Relaxed structures: R-3m KTbS2(10-14) on I4/mmm Cs2HgO2(101)

4 cells of KTbS2(10-14) on 4 of Cs2HgO2(101), with [1-210] along [1-1-1]; the film is strained by +0.0% and −5.0% in the plane and +1.2% along its normal. The learned potential PET-MAD placed the film on the substrate, for up to three pairs of terminations. DFT then relaxed up to 6 Å on each side of the interface, with the rest of the substrate held and the rest of the film rigid, and the same atoms of each slab alone.

The interface (40 Cs, 20 Hg, 28 K, 40 O, 56 S and 28 Tb atoms), relaxed in r2SCAN+rVV10:
212
Lattice="2.1788 7.6083 0 -15.2519 7.6083 0 0 0 53.76" pbc="T T F"
Cs 0.001 0.507 6.699
Cs -10.894 8.116 6.699
Cs -6.536 8.116 6.699
Cs -2.178 8.116 6.699
O -4.353 3.069 7.737
O 0.005 3.069 7.737
O -10.89 10.677 7.737
O -6.532 10.677 7.737
Hg -8.716 5 8.006
Hg -4.359 5 8.006
Hg -0.001 5 8.006
Hg -10.895 12.608 8.006
O -13.08 6.955 8.352
O -8.722 6.955 8.352
O -4.364 6.955 8.352
O -0.006 6.955 8.352
Cs -2.183 2.128 9.519
Cs -13.077 9.737 9.519
Cs -8.72 9.737 9.519
Cs -4.362 9.737 9.519
Cs -10.896 6.685 10.812
Cs -6.539 6.685 10.812
Cs -2.181 6.685 10.812
Cs -13.075 14.294 10.812
O 0 1.843 11.707
O -10.894 9.452 11.707
O -6.537 9.452 11.707
O -2.179 9.452 11.707
Hg -4.358 3.744 12.275
Hg 0 3.744 12.275
Hg -10.894 11.352 12.275
Hg -6.537 11.352 12.275
O -8.715 5.644 12.844
O -4.358 5.644 12.844
O 0 5.644 12.844
O -10.894 13.252 12.844
Cs -13.073 8.432 13.677
Cs -8.715 8.432 13.677
Cs -4.358 8.432 13.677
Cs 0 8.432 13.677
Cs -6.537 5.416 15.049
Cs -2.179 5.416 15.049
Cs -13.073 13.025 15.049
Cs -8.715 13.025 15.049
O 0 0.596 15.883
O -10.894 8.204 15.883
O -6.537 8.204 15.883
O -2.179 8.204 15.883
Hg -4.358 2.496 16.451
Hg 0 2.496 16.451
Hg -10.894 10.104 16.451
Hg -6.537 10.104 16.451
O -8.715 4.396 17.019
O -4.358 4.396 17.019
O 0 4.396 17.019
O -10.894 12.005 17.019
Cs -13.073 7.184 17.852
Cs -8.715 7.184 17.852
Cs -4.358 7.184 17.852
Cs 0 7.184 17.852
Cs -6.537 4.168 19.225
Cs -2.179 4.168 19.225
Cs -13.073 11.777 19.225
Cs -8.715 11.777 19.225
O -10.894 6.956 20.058
O -6.537 6.956 20.058
O -2.179 6.956 20.058
O -13.073 14.564 20.058
Hg 0 1.248 20.626
Hg -10.894 8.856 20.626
Hg -6.537 8.856 20.626
Hg -2.179 8.856 20.626
O -4.369 3.137 21.165
O 0.083 3.125 21.205
O -6.567 10.741 21.17
O -10.923 10.725 21.257
Cs -4.425 5.865 22.048
Cs 0.051 5.973 21.998
Cs -8.676 5.915 22.058
Cs -10.928 13.619 22.083
Cs -8.743 10.416 23.336
Cs -4.406 10.377 23.288
Cs -2.042 2.751 23.394
Cs -13.019 10.393 23.452
O -2.195 5.477 24.157
O -6.602 5.516 24.277
O -10.768 5.587 24.277
O -12.842 14.251 24.402
Hg -2.25 7.428 24.473
Hg -10.78 7.517 24.73
O -2.199 9.352 24.673
O -10.825 9.445 25.105
Hg -6.723 7.145 25.375
Hg -14.979 8.273 25.529
Cs -4.354 4.258 25.908
Cs 0.183 5.255 25.866
Cs -10.98 12.494 25.879
Cs -6.642 11.788 26.071
O 0.286 2.47 26.42
O -6.887 8.762 26.502
K -10.494 9.152 27.882
S -13.507 7.577 28.353
S -4.133 9.863 28.546
Tb 0.587 2.413 28.583
Tb -6.477 8.387 28.614
S -5.232 5.96 28.657
S -12.357 11.497 28.72
K -2.419 7.379 28.848
S -1.744 0.973 29.114
K -3.444 3.472 29.122
S -0.643 4.894 29.111
S -8.815 6.804 29.056
Tb 1.76 6.237 29.245
S -7.666 10.767 29.17
K -9.466 13.056 29.198
Tb -7.412 4.518 29.321
S 0.614 2.49 31.646
S -6.448 8.259 31.645
S 1.774 6.299 31.845
K -12.801 7.81 31.807
Tb -1.688 1.098 31.913
S -7.478 4.455 31.903
Tb -0.625 4.836 31.922
K -4.663 5.919 31.915
Tb -8.772 6.874 31.905
K -3.63 9.596 31.893
Tb -7.707 10.586 31.925
K -11.791 11.473 31.889
S -2.982 3.455 32.134
S -1.848 7.246 32.11
S -10.027 9.187 32.13
S -8.94 12.996 32.16
S -1.665 1.081 34.698
S -0.576 4.885 34.698
S -8.747 6.787 34.698
S -7.657 10.592 34.698
Tb -2.919 3.437 34.9
K -7.006 4.389 34.9
Tb -1.829 7.241 34.9
K -5.917 8.193 34.9
Tb -10 9.143 34.9
K -14.087 10.095 34.9
Tb -8.91 12.947 34.9
K -12.998 13.899 34.9
S -4.174 5.796 35.103
S -12.345 7.698 35.103
S -3.085 9.6 35.103
S -11.256 11.502 35.103
S -2.905 3.399 37.679
S -1.815 7.203 37.679
S -9.986 9.105 37.679
S -8.896 12.909 37.679
K -1.164 1 37.881
K -0.075 4.804 37.881
Tb -4.158 5.754 37.881
K -8.245 6.706 37.881
Tb -12.329 7.656 37.881
Tb -3.068 9.558 37.881
K -7.156 10.51 37.881
Tb -11.239 11.46 37.881
S -6.503 4.309 38.084
S -5.414 8.114 38.084
S -13.584 10.016 38.084
S -12.495 13.82 38.084
S -4.144 5.716 40.66
S -12.314 7.618 40.66
S -3.054 9.52 40.66
S -11.225 11.422 40.66
K -2.403 3.317 40.861
Tb -6.487 4.267 40.862
K -1.314 7.121 40.861
Tb -5.397 8.071 40.862
K -9.484 9.023 40.861
Tb -13.568 9.973 40.862
K -8.395 12.828 40.861
Tb -12.478 13.777 40.862
S -0.661 0.921 41.065
S 0.428 4.725 41.065
S -7.742 6.627 41.065
S -6.653 10.431 41.065
S -6.462 4.247 43.639
S -5.373 8.051 43.639
S -13.543 9.953 43.639
S -12.454 13.757 43.639
Tb -0.604 0.9 43.842
Tb 0.486 4.704 43.842
Tb -7.685 6.606 43.842
Tb -6.596 10.41 43.842
S -1.897 3.279 43.933
S -10.067 5.181 43.933
K -3.662 5.667 43.856
S -0.807 7.083 43.933
K -11.833 7.569 43.856
S -8.978 8.985 43.933
K -2.573 9.471 43.856
K -10.743 11.373 43.856
S -0.688 0.908 46.598
Tb -1.985 3.281 46.584
S 0.401 4.712 46.598
Tb -10.156 5.183 46.584
S -7.77 6.614 46.598
Tb -0.896 7.085 46.584
Tb -9.067 8.987 46.584
S -6.68 10.418 46.598
K -5.989 4.224 47.021
S -3.105 5.629 47.003
S -11.276 7.531 47.003
K -4.899 8.028 47.021
S -2.016 9.433 47.003
K -13.07 9.93 47.021
S -10.186 11.335 47.003
K -11.98 13.734 47.021

The strained slab of R-3m KTbS2(10-14) alone (28 K, 56 S and 28 Tb atoms), relaxed in r2SCAN+rVV10:
112
Lattice="2.1788 7.6083 0 -15.2519 7.6083 0 0 0 32" pbc="T T F"
K -3.389 3.5 6.839
K -10.474 9.205 6.848
K -9.376 13.013 6.839
S -5.183 5.891 6.874
K -2.301 7.305 6.862
S -13.353 7.794 6.872
S -4.094 9.696 6.872
S -12.264 11.599 6.87
S -1.619 1.114 7.281
Tb -7.403 4.439 7.301
S -0.53 4.917 7.281
S -8.701 6.82 7.28
Tb -6.314 8.244 7.3
Tb -14.483 10.147 7.3
S -7.612 10.624 7.281
Tb -13.395 13.951 7.3
S 0.69 2.538 9.945
S -7.482 4.44 9.946
S 1.778 6.342 9.945
S -6.392 8.244 9.945
Tb -1.701 1.114 10.048
Tb -0.612 4.918 10.049
K -4.632 5.861 10.041
Tb -8.784 6.821 10.048
K -12.803 7.761 10.04
K -3.54 9.667 10.039
Tb -7.694 10.624 10.049
K -11.712 11.57 10.041
S -2.929 3.48 10.242
S -1.839 7.284 10.242
S -10.011 9.186 10.242
S -8.921 12.99 10.242
S -1.64 1.092 12.829
S -0.55 4.896 12.829
S -8.721 6.798 12.829
S -7.632 10.603 12.829
Tb -2.893 3.448 13.031
K -6.98 4.4 13.03
Tb -1.804 7.252 13.031
K -5.891 8.204 13.03
Tb -9.974 9.154 13.031
K -14.062 10.106 13.03
Tb -8.885 12.958 13.031
K -12.972 13.91 13.03
S -4.149 5.807 13.233
S -12.319 7.709 13.233
S -3.059 9.611 13.233
S -11.23 11.514 13.233
S -2.879 3.41 15.81
S -1.79 7.214 15.81
S -9.96 9.116 15.81
S -8.871 12.92 15.81
K -1.138 1.011 16.011
K -0.049 4.815 16.011
Tb -4.132 5.765 16.012
K -8.22 6.717 16.011
Tb -12.303 7.667 16.012
Tb -3.043 9.569 16.012
K -7.13 10.521 16.011
Tb -11.213 11.471 16.012
S -6.478 4.321 16.214
S -5.388 8.125 16.214
S -13.559 10.027 16.214
S -12.469 13.831 16.214
S -4.118 5.727 18.791
S -12.289 7.629 18.791
S -3.029 9.531 18.791
S -11.199 11.433 18.791
K -2.378 3.328 18.992
Tb -6.461 4.278 18.992
K -1.288 7.132 18.992
Tb -5.372 8.082 18.992
K -9.459 9.035 18.992
Tb -13.542 9.984 18.992
K -8.369 12.839 18.992
Tb -12.453 13.789 18.992
S -0.636 0.932 19.195
S 0.454 4.736 19.195
S -7.717 6.638 19.195
S -6.627 10.442 19.195
S -6.436 4.258 21.77
S -5.347 8.062 21.77
S -13.518 9.964 21.77
S -12.428 13.768 21.77
Tb -0.578 0.911 21.972
Tb 0.511 4.715 21.972
K -3.636 5.678 21.987
Tb -7.66 6.617 21.972
K -11.807 7.58 21.987
K -2.547 9.482 21.987
Tb -6.57 10.421 21.972
K -10.718 11.384 21.987
S -1.871 3.29 22.063
S -10.041 5.192 22.063
S -0.782 7.094 22.063
S -8.952 8.997 22.063
S -0.663 0.919 24.728
Tb -1.96 3.292 24.714
S 0.427 4.723 24.728
Tb -10.13 5.194 24.714
S -7.744 6.625 24.728
Tb -0.87 7.096 24.714
Tb -9.041 8.998 24.714
S -6.655 10.429 24.728
S -3.079 5.64 25.134
S -11.25 7.542 25.134
S -1.99 9.444 25.134
S -10.161 11.347 25.134
K -5.963 4.235 25.152
K -4.873 8.039 25.152
K -13.044 9.941 25.152
K -11.955 13.745 25.152
